Relaxed point defects in Ga2O3 (C2/m)

Each is one defect in a periodic cell, named by the atoms that it adds and removes. Nearby atoms may have rearranged, and its site needn't be the most stable one. Unless it was free, the lattice is the bulk crystal's, which may come from another functional.

Cu in place of one Ga atom (CuGa31O48, charge +2), loosely relaxed in HSE06:
80
Lattice="7.5162 1.5195 -5.6376 -6.1277 7.5977 -0.0024 4.7393 7.5977 5.6424" pbc="T T T"
O 3.45 6.105 -5.292
Ga 5.321 3.031 -4.598
Ga 5.324 6.035 -4.617
O 7.239 3.035 -4.267
O 1.121 7.616 -4.268
Ga 8.217 4.561 -3.98
Ga 2.103 6.091 -3.983
Ga 2.081 9.126 -3.913
O 4.964 7.667 -3.477
O 4.971 1.52 -3.431
O 4.964 4.567 -3.44
O 2.578 3.05 -2.199
O 2.577 6.103 -2.206
O 8.665 7.608 -2.214
O 2.567 9.133 -2.169
O 2.562 12.158 -2.212
Ga 5.425 4.568 -1.666
Ga -0.645 6.1 -1.686
Ga -0.653 9.112 -1.685
Ga 5.445 7.627 -1.627
Ga 5.441 10.623 -1.627
O 0.299 4.571 -1.357
O 6.41 6.096 -1.413
O 6.433 9.126 -1.383
O 0.28 10.645 -1.364
O 6.414 12.153 -1.413
O 0.311 7.608 -1.34
Ga 2.181 1.554 -1.081
Ga 2.213 4.582 -1.049
Ga 8.332 6.086 -1.047
Ga 2.222 7.611 -1.023
Ga 8.342 9.118 -1.04
Ga 2.202 10.656 -1.026
O 4.091 4.566 -0.356
O 4.101 7.61 -0.351
O 10.223 9.124 -0.354
O 4.095 10.639 -0.357
O 4.093 13.687 -0.354
O -2.023 6.154 -0.329
O -2.025 9.065 -0.325
O 8.174 10.651 0.35
O 2.059 3.029 0.363
O 2.027 6.095 0.37
O -4.008 7.606 0.43
O 8.166 7.601 0.357
O 2.022 9.118 0.382
O 2.039 12.164 0.354
Cu -2.2 7.606 0.974
Ga -2.196 10.695 1.035
Ga 3.934 15.202 1.036
Ga 3.935 6.1 1.067
Ga 3.935 9.13 1.069
Ga 3.938 12.17 1.051
O -0.305 4.556 1.362
O 5.845 6.089 1.381
O -0.374 7.601 1.383
O 5.852 9.131 1.389
O -0.31 10.652 1.373
O 5.856 12.171 1.37
Ga 0.688 6.062 1.661
Ga 6.837 7.609 1.67
Ga 0.683 9.144 1.662
Ga 6.843 10.651 1.658
Ga 0.705 12.167 1.651
O 3.572 4.565 2.214
O 3.591 7.609 2.213
O -2.55 9.055 2.161
O 3.593 10.653 2.206
O 3.59 13.692 2.211
O 1.151 9.11 3.421
O 1.185 12.158 3.432
O 1.148 15.202 3.465
Ga 4.038 7.605 3.983
Ga 4.053 10.646 3.973
Ga -2.093 12.163 3.986
O 5.035 9.121 4.293
O -1.096 13.684 4.284
Ga 0.816 10.625 4.582
Ga 0.791 13.654 4.554
O 2.711 10.651 5.272

Cu in place of one Ga atom (CuGa31O48, atomic moments summing to 1.9 μB), relaxed in HSE06:
80
Lattice="7.5162 1.5195 -5.6376 -6.1277 7.5977 -0.0024 4.7393 7.5977 5.6424" pbc="T T T"
O 3.421 6.069 -5.285
Ga 5.321 3.039 -4.593
Ga 5.316 6.08 -4.599
O 7.234 3.034 -4.26
O 1.107 7.603 -4.264
Ga 8.217 4.558 -3.972
Ga 2.092 6.079 -3.977
Ga 2.108 9.118 -3.966
O 4.973 1.518 -3.435
O 4.97 4.561 -3.436
O 4.937 7.596 -3.443
O 2.547 3.039 -2.206
O 2.546 6.078 -2.202
O 8.679 7.596 -2.202
O 2.548 9.115 -2.192
O 2.549 12.157 -2.2
Ga 5.429 4.562 -1.663
Ga -0.694 6.078 -1.664
Ga 5.427 7.603 -1.673
Ga -0.693 9.117 -1.665
Ga 5.427 10.624 -1.675
O 0.291 4.558 -1.372
O 6.418 6.083 -1.379
O 0.289 7.597 -1.368
O 6.42 9.114 -1.372
O 0.291 10.639 -1.372
O 6.416 12.146 -1.384
Ga 2.204 1.52 -1.048
Ga 2.202 4.558 -1.043
Ga 8.332 6.081 -1.041
Ga 2.201 7.594 -1.036
Ga 8.332 9.116 -1.045
Ga 2.203 10.636 -1.04
O 4.094 4.559 -0.36
O -2.038 6.063 -0.364
O 4.095 7.598 -0.362
O -2.037 9.126 -0.365
O 10.225 9.116 -0.355
O 4.097 10.634 -0.363
O 4.1 13.675 -0.359
O 2.029 3.043 0.358
O 2.029 6.079 0.366
O -4.089 7.594 0.35
O 8.164 7.598 0.363
O 2.03 9.115 0.368
O 8.165 10.633 0.363
O 2.035 12.156 0.361
Ga 3.926 6.078 1.046
Cu -2.209 7.593 0.995
Ga 3.928 9.118 1.046
Ga -2.204 10.629 1.037
Ga 3.93 12.155 1.045
Ga 3.933 15.195 1.045
O -0.293 4.556 1.378
O 5.838 6.075 1.374
O -0.306 7.595 1.39
O 5.839 9.116 1.377
O -0.296 10.634 1.373
O 5.841 12.158 1.374
Ga 0.687 6.081 1.665
Ga 6.828 7.596 1.663
Ga 0.686 9.11 1.664
Ga 6.828 10.637 1.662
Ga 0.697 12.152 1.662
O 3.582 4.553 2.2
O 3.587 7.597 2.204
O -2.577 9.112 2.192
O 3.587 10.637 2.205
O 3.588 13.676 2.205
O 1.162 9.115 3.434
O 1.16 12.149 3.434
O 1.16 15.192 3.436
Ga 4.042 7.594 3.978
Ga 4.043 10.634 3.979
Ga -2.086 12.15 3.972
O 5.033 9.114 4.27
O -1.096 13.671 4.265
Ga 0.812 10.63 4.595
Ga 0.814 13.669 4.591
O 2.708 10.634 5.281

Cu in place of one Ga atom (CuGa31O48, charge -1, atomic moments summing to 1 μB), relaxed in HSE06:
80
Lattice="7.5162 1.5195 -5.6376 -6.1277 7.5977 -0.0024 4.7393 7.5977 5.6424" pbc="T T T"
O 3.415 6.037 -5.298
Ga 5.341 3.027 -4.607
Ga 5.307 6.074 -4.573
O 7.257 3.027 -4.26
O 1.131 7.607 -4.269
Ga 8.23 4.557 -3.966
Ga 2.114 6.083 -3.972
Ga 2.152 9.117 -3.981
O 4.996 1.511 -3.458
O 4.974 4.513 -3.437
O 4.826 7.421 -3.357
O 2.504 3.061 -2.23
O 2.499 6.072 -2.188
O 8.688 7.592 -2.198
O 2.555 9.113 -2.192
O 2.569 12.163 -2.195
Ga 5.438 4.562 -1.666
Ga -0.706 6.082 -1.65
Ga 5.415 7.568 -1.671
Ga -0.683 9.145 -1.681
Ga 5.424 10.622 -1.704
O 0.284 4.561 -1.365
O 0.279 7.61 -1.366
O 6.407 9.097 -1.384
O 0.329 10.655 -1.388
O 6.427 12.137 -1.382
O 6.441 6.067 -1.34
Ga 2.24 1.528 -1.053
Ga 8.327 9.112 -1.053
Ga 2.194 4.556 -1.039
Ga 8.346 6.08 -1.038
Ga 2.195 7.595 -1.034
Ga 2.224 10.638 -1.042
O -2.039 9.295 -0.469
O 4.098 4.598 -0.373
O -2.039 6.004 -0.373
O 10.239 9.108 -0.366
O 4.11 10.631 -0.362
O 4.118 13.675 -0.364
O 4.09 7.599 -0.343
O -4.084 7.604 0.321
O 2.017 3.073 0.351
O 2.024 6.085 0.375
O 8.178 7.597 0.362
O 2.037 9.118 0.369
O 8.166 10.615 0.352
O 2.056 12.158 0.37
Ga 3.927 6.081 1.042
Cu -2.213 7.581 1.035
Ga 3.932 9.113 1.045
Ga -2.198 10.621 1.014
Ga 3.943 12.154 1.048
Ga 3.957 15.19 1.039
O -0.292 4.548 1.401
O 5.848 6.078 1.379
O -0.298 7.59 1.406
O 5.846 9.11 1.366
O -0.279 10.638 1.36
O 5.847 12.167 1.357
Ga 6.823 10.641 1.642
Ga 0.68 6.082 1.668
Ga 6.841 7.595 1.661
Ga 0.68 9.101 1.657
Ga 0.706 12.153 1.659
O 3.601 4.563 2.192
O 3.598 7.598 2.213
O -2.592 9.175 2.196
O 3.607 10.634 2.209
O 3.609 13.678 2.203
O 1.163 9.112 3.43
O 1.166 12.143 3.428
O 1.186 15.191 3.425
Ga 4.069 7.59 3.982
Ga 4.056 10.632 3.987
Ga -2.066 12.141 3.961
O 5.051 9.113 4.263
O -1.077 13.663 4.258
Ga 0.819 10.626 4.592
Ga 0.842 13.673 4.605
O 2.714 10.607 5.28

Cu in place of one Ga atom (CuGa31O48, charge -2), loosely relaxed in HSE06:
80
Lattice="7.5162 1.5195 -5.6376 -6.1277 7.5977 -0.0024 4.7393 7.5977 5.6424" pbc="T T T"
O 3.399 6.018 -5.295
Ga 5.352 3.025 -4.599
Ga 5.315 6.095 -4.589
O 1.132 7.6 -4.258
O 7.264 3.036 -4.25
Ga 8.241 4.562 -3.961
Ga 2.112 6.077 -3.969
Ga 2.166 9.116 -3.997
O 5.007 1.513 -3.445
O 4.987 4.512 -3.441
O 4.759 7.354 -3.332
O 2.507 3.047 -2.232
O 2.481 6.066 -2.183
O 8.698 7.589 -2.178
O 2.536 9.112 -2.197
O 2.519 12.18 -2.178
Ga 5.44 4.57 -1.671
Ga 5.403 7.58 -1.686
Ga -0.705 9.144 -1.656
Ga 5.407 10.643 -1.699
Ga -0.715 6.073 -1.649
O 0.29 4.557 -1.38
O 0.263 7.607 -1.363
O 6.396 9.111 -1.391
O 0.317 10.654 -1.376
O 6.427 12.14 -1.354
O 6.431 6.084 -1.332
Ga 8.323 9.119 -1.056
Ga 2.235 1.498 -1.039
Ga 2.194 4.542 -1.045
Ga 8.331 6.086 -1.027
Ga 2.18 7.595 -1.04
Ga 2.213 10.642 -1.049
O -2.063 9.326 -0.462
O 4.097 4.604 -0.382
O -2.064 5.868 -0.448
O 10.245 9.105 -0.364
O 4.111 13.673 -0.365
O 4.083 7.61 -0.346
O 4.096 10.64 -0.345
O -4.202 7.592 0.223
O 2.004 3.086 0.337
O 2.046 6.081 0.36
O 8.183 7.602 0.364
O 2.052 9.139 0.359
O 8.168 10.604 0.361
O 2.047 12.164 0.382
Ga 3.932 6.086 1.031
Ga 3.931 9.12 1.046
Ga -2.211 10.609 1.031
Ga 3.969 15.198 1.045
Ga 3.94 12.159 1.051
Cu -2.221 7.59 1.174
O -0.28 4.56 1.406
O 5.848 6.086 1.364
O -0.193 7.595 1.427
O 5.844 9.11 1.354
O -0.287 10.624 1.37
O 5.842 12.159 1.366
Ga 6.822 10.637 1.646
Ga 0.715 6.082 1.674
Ga 6.84 7.598 1.654
Ga 0.711 9.109 1.67
Ga 0.682 12.148 1.655
O 3.599 4.589 2.185
O 3.595 7.604 2.21
O 3.593 10.641 2.209
O 3.613 13.683 2.196
O -2.757 9.344 2.292
O 1.126 12.135 3.416
O 1.207 15.188 3.4
O 1.178 9.127 3.453
Ga 4.078 7.587 3.983
Ga 4.048 10.637 3.988
Ga -2.073 12.133 3.951
O 5.041 9.122 4.232
O -1.088 13.651 4.234
Ga 0.816 10.639 4.603
Ga 0.845 13.683 4.61
O 2.716 10.584 5.284
